Relaxed structures: amorphous Ni83Si9Zr8

A learned potential made each cell by melting and quenching, and DFT then relaxed it at 0 K.

A cell of the glass, with its volume free (Ni83Si9Zr8), relaxed in r2SCAN:
100
Lattice="10.4756 0 0 0 10.4756 0 0 0 10.4756" pbc="T T T"
Ni 0.791 0.174 0.034
Ni 8.941 3.824 0.102
Ni 2.056 8.547 0.051
Ni 5.801 0.201 0.385
Ni 4.291 8.703 0.438
Ni 0.976 2.408 0.673
Ni 0.828 4.7 0.65
Ni 3.096 6.184 0.657
Zr 3.195 0.715 0.819
Ni 7.07 8.591 0.777
Ni 5.097 4.757 0.876
Ni 7.273 6.064 1.035
Ni 0.689 7.017 1.148
Ni 5.056 2.377 1.244
Ni 9.12 10.455 1.309
Si 7.03 3.773 1.525
Ni 2.988 3.835 1.679
Ni 5.167 7.046 1.788
Ni 7.216 1.529 1.888
Ni 9.021 7.936 2.038
Ni 0.646 9.178 2.045
Ni 9.377 2.372 2.082
Si 5.31 9.341 2.315
Ni 1.06 0.899 2.39
Zr 9.336 5.148 2.416
Ni 2.578 7.797 2.403
Ni 1.633 5.551 2.717
Ni 7.458 9.901 2.821
Ni 0.97 3.315 2.925
Ni 3.859 5.623 2.997
Ni 3.121 2.003 3.065
Ni 6.947 7.66 3.115
Ni 3.251 10.011 3.114
Ni 4.986 3.577 3.197
Ni 5.33 1.021 3.28
Ni 6.433 5.412 3.284
Ni 0.282 7.316 3.506
Ni 9.65 0.192 3.6
Ni 7.525 3.28 3.719
Ni 4.328 7.761 3.931
Si 9.716 2.647 4.319
Ni 8.422 6.27 4.501
Ni 7.484 1.007 4.617
Ni 1.244 1.582 4.58
Ni 0.244 4.989 4.576
Ni 5.757 9.492 4.574
Ni 2.293 6.566 4.828
Zr 1.418 9.377 4.844
Ni 3.598 0.875 5.049
Zr 2.693 3.712 5.05
Ni 4.693 5.378 5.121
Zr 8.355 8.908 5.151
Ni 5.474 2.751 5.287
Ni 6.287 7.156 5.32
Ni 10.304 7.166 5.737
Ni 9.848 0.843 5.873
Ni 6.819 4.716 5.916
Ni 8.235 2.773 6.012
Si 5.721 0.641 6.101
Si 4.04 7.656 6.132
Si 9.133 4.844 6.166
Ni 0.217 3.018 6.572
Ni 1.73 0.963 6.749
Ni 0.9 5.319 6.844
Ni 3.505 9.733 6.775
Ni 5.851 8.936 6.916
Ni 3.19 5.783 7.005
Ni 7.896 6.593 6.969
Ni 1.771 7.776 6.97
Ni 10.295 9.3 7.007
Ni 7.884 0.551 7.088
Si 4.748 4.075 7.1
Ni 4.016 1.763 7.208
Ni 6.418 2.604 7.534
Ni 5.534 6.391 7.517
Ni 2.458 3.563 7.699
Ni 8.073 8.827 7.829
Ni 9.925 7.176 8.027
Ni 10.339 0.822 8.297
Ni 8.688 2.596 8.317
Ni 5.887 0.549 8.4
Ni 9.402 4.914 8.376
Ni 1.678 9.604 8.473
Ni 3.695 7.832 8.562
Ni 2.184 1.519 9.008
Ni 0.479 3.318 9.021
Zr 6.847 4.647 9.084
Ni 4.068 5.034 9.1
Zr 1.53 6.176 9.124
Ni 3.893 10.231 9.097
Ni 5.99 8.843 9.202
Ni 7.614 7.104 9.282
Ni 4.601 2.535 9.354
Ni 7.936 0.075 9.534
Si 2.639 3.55 10.015
Ni 5.379 6.736 9.981
Zr 9.767 8.75 9.968
Ni 6.972 2.251 10.093
Si 9.424 1.638 10.263
Ni 9.424 6.165 10.361

A cell of the glass, with its volume free (Ni83Si9Zr8), relaxed in r2SCAN:
100
Lattice="10.4959 0 0 0 10.4959 0 0 0 10.4959" pbc="T T T"
Si 4.951 9.979 0.157
Ni 1.019 0.461 0.548
Zr 4.93 2.472 0.454
Zr 7.511 5.122 0.635
Ni 10.002 6.168 0.58
Ni 6.445 7.868 0.666
Ni 4.927 5.896 0.83
Zr 7.838 10.274 0.759
Ni 10.485 8.719 0.977
Zr 2.237 7.001 1.115
Ni 1.192 4.549 1.278
Si 9.793 3.323 1.469
Ni 3.129 9.964 1.471
Ni 7.456 2.524 1.695
Ni 8.532 7.463 1.913
Ni 9.884 1.153 2
Ni 3.403 4.175 1.958
Ni 5.651 0.336 2.128
Ni 4.696 8.327 2.161
Ni 5.751 4.322 2.44
Zr 2.162 1.803 2.502
Ni 9.753 5.335 2.729
Ni 6.431 6.668 2.692
Ni 1.181 9.884 2.81
Ni 9.38 9.453 2.924
Ni 4.731 2.291 3.104
Ni 0.24 7.518 3.083
Ni 7.008 8.98 3.102
Ni 7.917 0.756 3.263
Ni 4.234 6.108 3.294
Ni 1.818 5.737 3.46
Ni 2.718 8.125 3.546
Ni 9.018 2.959 3.589
Ni 0.788 3.651 3.561
Ni 7.668 4.893 3.697
Ni 3.966 10.238 3.717
Si 6.836 2.607 4.057
Si 3.25 3.999 4.181
Ni 8.438 7.196 4.182
Ni 10.41 1.076 4.271
Ni 5.162 8.328 4.53
Ni 6.091 0.422 4.677
Ni 5.404 4.085 4.858
Ni 0.297 9.327 4.931
Ni 2.104 0.221 4.963
Ni 6.263 6.269 5.043
Ni 8.412 9.712 5.003
Ni 9.892 5.536 5.09
Ni 1.259 7.222 5.217
Ni 4.146 1.731 5.268
Ni 1.953 2.511 5.292
Ni 10.144 3.074 5.641
Ni 8.21 1.515 5.653
Ni 1.523 4.769 5.808
Zr 3.663 6.382 5.827
Ni 7.875 3.93 5.866
Si 7.191 8.126 5.853
Ni 3.212 8.874 5.856
Ni 9.65 7.79 6.166
Si 0.584 1.222 6.511
Ni 3.71 3.733 6.515
Si 4.688 10.365 6.468
Ni 8.031 6.157 6.735
Ni 6.851 10.156 6.861
Ni 5.85 5.09 7.024
Ni 9.459 10.328 7.025
Zr 6.093 2.453 7.095
Ni 5.358 7.979 7.097
Ni 2.859 1.032 7.264
Ni 0.76 6.428 7.339
Ni 9.871 4.564 7.367
Zr 1.276 9.108 7.436
Ni 1.253 3.122 7.746
Ni 9.148 2.3 7.829
Ni 8.299 8.45 7.925
Si 2.598 4.943 7.992
Ni 7.725 4.359 8.335
Ni 3.772 9.348 8.352
Ni 4.488 6.204 8.525
Ni 7.875 0.467 8.735
Ni 5.299 0.751 8.745
Ni 0.83 0.99 8.727
Ni 3.626 2.789 8.7
Si 9.166 6.153 8.778
Ni 2.486 7.17 8.775
Ni 6.777 6.608 8.964
Ni 6.352 9.086 9.124
Ni 5.567 4.342 9.313
Ni 0.957 5.215 9.449
Ni 0.261 7.618 9.355
Ni 9.875 9.8 9.445
Ni 7.289 2.524 9.727
Ni 3.078 0.76 9.844
Ni 9.562 3.93 9.814
Ni 1.967 9.123 10.034
Ni 8.525 7.872 10.146
Ni 9.515 1.615 10.196
Ni 3.219 4.725 10.171
Ni 4.262 7.893 10.192
Ni 1.589 2.759 10.266

A cell of the glass, with its volume free (Ni83Si9Zr8), relaxed in r2SCAN:
100
Lattice="10.4867 0 0 0 10.4867 0 0 0 10.4867" pbc="T T T"
Ni 9.673 10.383 0.137
Ni 4.973 3.654 0.19
Ni 6.446 5.698 0.341
Ni 3.975 8.225 0.298
Si 6.24 7.951 0.493
Ni 2.853 4.344 0.576
Ni 0.545 4.378 0.841
Ni 9.684 2.263 0.892
Ni 8.308 7.159 1.004
Ni 5.417 10.007 1.182
Ni 3.067 10.284 1.244
Ni 3.141 2.06 1.529
Ni 7.875 9.411 1.513
Ni 5.468 1.927 1.698
Ni 0.889 0.762 1.758
Zr 8.692 4.738 1.769
Ni 0.039 6.646 1.751
Ni 1.982 8.165 1.866
Zr 4.44 6.249 2.119
Ni 10.189 8.968 2.069
Ni 7.653 2.353 2.235
Ni 6.148 4.153 2.227
Ni 9.129 0.61 2.436
Ni 1.997 5.573 2.524
Ni 1.478 3.26 2.601
Ni 3.842 3.876 2.734
Ni 4.045 8.691 2.724
Ni 6.416 8.252 2.874
Ni 6.613 0.247 3.155
Ni 4.25 0.66 3.247
Ni 9.793 2.67 3.31
Ni 8.893 7.316 3.431
Ni 6.907 6.072 3.456
Si 2.102 1.243 3.584
Ni 10.461 4.955 3.725
Ni 8.554 9.539 3.979
Ni 0.439 10.232 4.026
Ni 5.797 2.452 4.103
Ni 7.728 3.977 4.112
Zr 1.015 7.452 4.258
Ni 8.079 1.57 4.458
Ni 5.284 4.726 4.493
Ni 2.782 9.632 4.543
Ni 4.815 7.117 4.64
Si 5.149 9.389 4.564
Ni 3.412 2.79 4.716
Ni 3.017 5.354 4.83
Ni 0.998 3.002 4.916
Ni 7.141 7.818 5.148
Ni 9.281 6.097 5.458
Ni 4.652 0.939 5.648
Ni 9.267 3.478 5.722
Ni 6.923 10.286 5.655
Ni 1.907 1.062 5.868
Ni 9.295 8.453 5.913
Ni 0.9 5.078 5.995
Ni 2.897 7.541 6.08
Zr 9.681 0.788 6.209
Ni 1 9.278 6.186
Si 6.811 2.1 6.258
Zr 7.083 5.374 6.307
Ni 4.925 3.441 6.533
Si 2.574 3.673 6.655
Ni 5.335 8.523 6.72
Ni 4.636 5.946 6.809
Ni 3.253 9.788 6.903
Ni 0.479 7.087 7.173
Ni 0.524 2.795 7.368
Si 7.483 8.744 7.355
Ni 9.682 4.926 7.587
Ni 2.497 5.845 7.662
Si 5.129 0.343 7.752
Ni 3.29 1.696 7.751
Ni 8.034 3.071 7.883
Ni 7.481 0.445 7.961
Ni 8.792 7.08 8.04
Ni 1.222 0.418 8.085
Ni 9.787 9.409 8.17
Si 1.647 8.663 8.273
Ni 3.767 7.773 8.401
Ni 5.823 2.319 8.513
Ni 5.885 4.625 8.534
Ni 6.283 7.032 8.627
Ni 3.579 3.854 8.722
Ni 9.593 1.362 8.833
Ni 1.227 4.469 8.995
Si 7.928 5.216 9.067
Ni 5.613 9.312 9.222
Ni 3.319 10.046 9.258
Ni 9.628 3.569 9.532
Ni 7.928 8.851 9.622
Ni 4.307 5.912 9.769
Ni 9.845 5.872 9.938
Zr 1.6 2.036 9.991
Ni 4.439 1.343 10.103
Ni 10.098 8.094 10.233
Zr 1.893 6.656 10.265
Ni 7.316 3.441 10.43
Ni 1.351 9.556 10.392
Zr 7.269 0.938 10.467

A cell of the glass, with its volume free (Ni83Si9Zr8), relaxed in r2SCAN:
100
Lattice="10.477 0 0 0 10.477 0 0 0 10.477" pbc="T T T"
Si 6.405 10.397 0.048
Ni 3.245 5.875 0.114
Ni 4.924 3.816 0.259
Ni 9.136 3.43 0.405
Ni 8.296 9.344 0.365
Ni 7.527 6.393 0.553
Ni 0.166 9.949 0.591
Ni 5.876 8.316 0.706
Ni 1.315 1.761 0.948
Ni 9.714 7.566 0.997
Ni 3.921 1.663 1.131
Ni 6.267 1.866 1.266
Ni 2.69 3.848 1.274
Ni 3.596 8.157 1.258
Ni 1.061 5.868 1.49
Ni 5.28 5.881 1.512
Ni 2.492 10.23 1.495
Si 9.221 5.32 1.609
Zr 9.234 1.343 1.708
Ni 7.069 4.051 1.706
Ni 0.375 3.598 2.198
Ni 1.192 8.281 2.191
Ni 4.822 10.06 2.169
Si 3.143 6.385 2.399
Ni 7.431 8.039 2.418
Ni 7.168 10.351 2.354
Ni 4.771 3.456 2.583
Ni 9.326 9.205 2.657
Ni 0.665 0.09 2.939
Ni 7.159 5.934 3.074
Ni 5.121 7.671 3.127
Ni 7.476 2.142 3.248
Zr 2.311 1.973 3.26
Ni 9.748 6.748 3.271
Ni 8.715 4.086 3.469
Ni 2.454 4.579 3.502
Ni 4.64 5.479 3.878
Zr 2.978 9.199 3.977
Ni 1.65 6.83 4.064
Zr 5.381 1.181 4.153
Ni 10.01 2.203 4.158
Ni 0.336 4.754 4.216
Ni 6.418 4.076 4.402
Ni 6.263 9.272 4.353
Ni 8.59 0.188 4.531
Ni 0.295 8.732 4.476
Ni 8.357 8.089 4.712
Ni 3.91 3.325 4.798
Si 8.352 5.696 5.024
Ni 0.765 0.449 5.216
Ni 6.342 6.783 5.231
Ni 3.893 7.194 5.303
Ni 7.852 2.439 5.471
Ni 3.096 0.924 5.557
Ni 1.432 2.82 5.559
Ni 10.271 6.68 5.647
Ni 9.668 3.935 6.016
Ni 5.64 2.759 6.214
Ni 4.931 5.063 6.229
Zr 2.081 5.367 6.177
Ni 4.493 9.383 6.178
Ni 6.728 0.458 6.329
Ni 9.547 9.202 6.432
Si 6.885 8.743 6.536
Ni 1.635 9.299 6.594
Ni 7.35 4.519 6.694
Zr 9.583 1.358 6.989
Ni 3.36 3.276 7.042
Ni 8.289 7.063 7.077
Ni 5.326 7.224 7.322
Ni 4.506 1.156 7.438
Ni 1.744 1.165 7.504
Ni 2.884 7.539 7.499
Si 9.976 5.41 7.653
Ni 0.913 3.464 7.828
Ni 0.354 7.552 7.756
Ni 7.158 2.187 7.855
Si 3.285 9.798 8.11
Ni 5.45 3.871 8.308
Ni 3.818 5.47 8.31
Ni 8.081 9.838 8.293
Ni 5.657 9.767 8.365
Ni 9.075 3.512 8.525
Ni 0.048 9.86 8.586
Ni 7.684 5.503 8.799
Ni 1.57 5.657 8.81
Ni 6.889 7.806 9.075
Si 9.169 7.985 9.233
Ni 0.041 1.723 9.428
Zr 2.937 2.725 9.391
Ni 4.315 7.796 9.389
Ni 5.482 1.687 9.487
Ni 1.957 0.25 9.694
Si 5.612 5.875 9.713
Ni 8.136 1.283 9.81
Ni 7.077 3.5 9.904
Ni 9.858 5.852 9.868
Zr 1.64 7.994 10.011
Ni 0.838 3.962 10.285
Ni 4.156 10.07 10.258

A cell of the glass, with its volume free (Ni83Si9Zr8), relaxed in r2SCAN:
100
Lattice="10.4704 0 0 0 10.4704 0 0 0 10.4704" pbc="T T T"
Ni 5.232 2.954 0.066
Ni 1.273 3.473 0.333
Ni 10.273 6.863 0.307
Ni 6.186 7.211 0.316
Ni 2 8.053 0.319
Ni 3.092 1.578 0.549
Ni 0.559 0.58 0.558
Si 5.337 0.723 0.81
Ni 7.631 3.551 0.851
Ni 8.959 9.985 0.903
Ni 3.997 6.842 1.14
Ni 4.242 9.188 1.226
Ni 1.824 5.723 1.339
Ni 6.687 9.335 1.296
Ni 5.289 4.979 1.537
Ni 8.358 7.56 1.468
Ni 9.366 1.933 1.757
Ni 3.329 3.625 1.805
Ni 2.139 10.115 1.935
Zr 9.87 4.793 1.967
Ni 7.245 1.036 2.14
Ni 0.125 8.4 2.076
Ni 7.458 5.517 2.246
Ni 1.512 2.029 2.313
Ni 5.633 2.799 2.302
Si 2.513 7.817 2.503
Ni 4.064 1.108 2.722
Ni 10.392 0.158 3.019
Ni 8.289 9.208 3.047
Zr 5.826 7.402 3.141
Ni 7.809 3.146 3.19
Ni 3.507 5.677 3.208
Ni 1.523 4.228 3.281
Ni 0.969 6.605 3.578
Ni 3.729 9.399 3.593
Ni 6.043 10.069 3.596
Ni 9.013 6.983 3.704
Ni 5.814 4.692 3.833
Ni 1.367 9.092 4.083
Zr 10.188 2.473 4.172
Ni 8.288 0.663 4.281
Ni 2.271 0.919 4.296
Ni 6.021 1.971 4.44
Zr 3.733 3.194 4.451
Ni 8.014 4.969 4.574
Ni 3.096 7.468 4.769
Ni 10.288 4.953 4.91
Ni 9.647 9.089 4.992
Si 4.367 0.433 5.154
Ni 7.429 8.572 5.191
Ni 2.142 5.328 5.313
Ni 5.116 8.652 5.435
Ni 4.443 5.747 5.511
Ni 0.486 0.473 5.603
Ni 8.014 2.62 5.565
Ni 6.615 6.447 5.777
Ni 1.446 3.214 5.862
Ni 6.572 0.194 5.965
Ni 6.139 4.037 6.139
Ni 8.965 6.725 6.1
Zr 0.865 7.596 6.114
Ni 2.639 9.584 6.158
Ni 8.854 0.287 6.608
Ni 4.974 1.909 6.724
Ni 8.528 4.539 6.847
Ni 2.537 1.391 6.859
Ni 3.684 3.909 6.973
Si 3.884 7.842 7.086
Ni 0.357 5.28 7.173
Si 8.529 8.575 7.28
Zr 10.019 2.499 7.385
Ni 4.723 10.04 7.429
Ni 2.765 5.994 7.472
Ni 7.28 1.907 7.629
Ni 6.179 8.067 7.635
Ni 5.244 5.782 7.761
Ni 0.706 10.081 7.773
Ni 7.659 6.26 8.214
Si 5.647 3.465 8.304
Ni 1.697 3.805 8.312
Ni 7.231 10.153 8.272
Ni 9.94 7.201 8.398
Ni 1.886 8.058 8.393
Ni 3.534 2.377 8.812
Ni 5.485 1.123 9.019
Ni 7.919 3.662 8.991
Ni 9.365 0.467 9.08
Ni 1.238 1.659 9.122
Ni 4.146 7.467 9.313
Zr 2.978 10.134 9.344
Ni 9.968 4.735 9.425
Ni 1.447 6 9.41
Ni 8.155 8.381 9.653
Ni 5.617 9.324 9.703
Ni 6.197 5.066 9.837
Si 0.099 9.048 9.844
Zr 3.562 4.837 9.866
Ni 7.501 1.365 10.231
Si 9.648 2.559 10.163
Si 8.202 5.908 10.379

A cell of the glass, with its volume free (Ni83Si9Zr8), relaxed in r2SCAN:
100
Lattice="10.4748 0 0 0 10.4748 0 0 0 10.4748" pbc="T T T"
Zr 1.769 2.563 0.079
Ni 4.88 4.857 0.128
Ni 1.892 7.963 0.169
Zr 9.707 9.243 0.245
Ni 8.212 7.049 0.307
Ni 1.763 10.379 0.293
Ni 9.898 1.284 0.496
Ni 5.804 7.266 0.638
Ni 3.901 0.968 0.734
Ni 2.217 5.433 0.702
Ni 7.495 0.719 0.827
Ni 0.045 6.445 0.842
Ni 6.937 4.828 1.171
Ni 8.484 2.989 1.333
Ni 0.235 4.059 1.272
Ni 5.498 9.905 1.276
Ni 3.507 3.582 1.671
Ni 3.589 7.149 1.684
Ni 7.495 8.845 1.699
Zr 5.744 2.458 1.99
Ni 3.154 9.442 1.997
Ni 8.926 5.112 2.435
Ni 1.262 7.907 2.386
Ni 0.79 10.232 2.356
Ni 2.447 1.411 2.476
Ni 9.011 0.062 2.594
Ni 0.045 2.07 2.554
Ni 5.12 5.472 2.603
Ni 7.211 6.692 2.57
Ni 9.415 7.596 2.635
Ni 0.65 5.664 2.958
Ni 6.777 0.223 3.138
Si 2.899 5.447 3.081
Ni 4.482 0.515 3.423
Ni 8.233 2.122 3.405
Ni 1.794 3.455 3.39
Zr 5.238 8.385 3.427
Ni 6.979 4.239 3.604
Ni 4.274 3.537 4.031
Si 2.335 10.007 4.04
Ni 2.877 7.759 4.088
Ni 7.785 8.584 4.07
Si 10.093 9.333 4.141
Ni 9.997 3.696 4.23
Ni 0.562 0.907 4.549
Ni 0.459 7.32 4.626
Ni 6.087 2.007 4.71
Ni 6.299 6.335 4.68
Ni 3.001 1.67 4.838
Ni 8.361 0.36 5.03
Ni 4.047 5.795 4.999
Ni 1.455 5.167 5.091
Zr 8.809 5.901 5.098
Ni 6.045 10.152 5.395
Ni 8.078 3.071 5.466
Ni 1.281 2.889 5.702
Si 5.847 4.164 5.733
Ni 3.678 9.861 5.752
Ni 9.214 8.522 6.004
Ni 1.173 9.16 5.998
Ni 4.795 7.84 6.066
Ni 2.369 7.092 6.246
Si 6.969 8.105 6.155
Ni 3.442 3.923 6.373
Ni 1.874 0.731 6.831
Zr 9.735 1.54 6.823
Ni 10.071 4.213 6.814
Ni 0.081 6.778 6.945
Zr 4.457 1.702 7.005
Ni 6.492 6.063 7.016
Ni 6.979 1.67 7.165
Si 1.702 5.021 7.289
Ni 7.707 9.941 7.263
Ni 7.681 4.045 7.451
Ni 4.077 6.097 7.535
Ni 5.387 9.83 7.688
Ni 3.36 8.652 7.798
Ni 1.762 2.794 8.019
Ni 5.311 4.124 8.023
Ni 9.888 9.383 8.012
Ni 8.076 7.682 8.191
Si 8.986 5.625 8.267
Ni 2.001 6.837 8.608
Ni 5.567 7.658 8.623
Si 1.485 9.232 8.728
Ni 3.164 0.571 8.899
Ni 0.551 0.834 8.904
Ni 8.463 0.675 9.097
Ni 9.739 2.898 9.131
Ni 3.079 4.558 9.055
Ni 10.286 7.309 9.218
Ni 0.6 4.89 9.297
Ni 6.842 5.685 9.343
Ni 5.706 0.723 9.559
Zr 7.07 2.924 9.606
Ni 4.337 2.691 9.726
Ni 6.993 9.2 9.825
Si 3.863 6.748 9.862
Ni 4.067 9.1 10.101
Ni 8.932 4.835 10.376
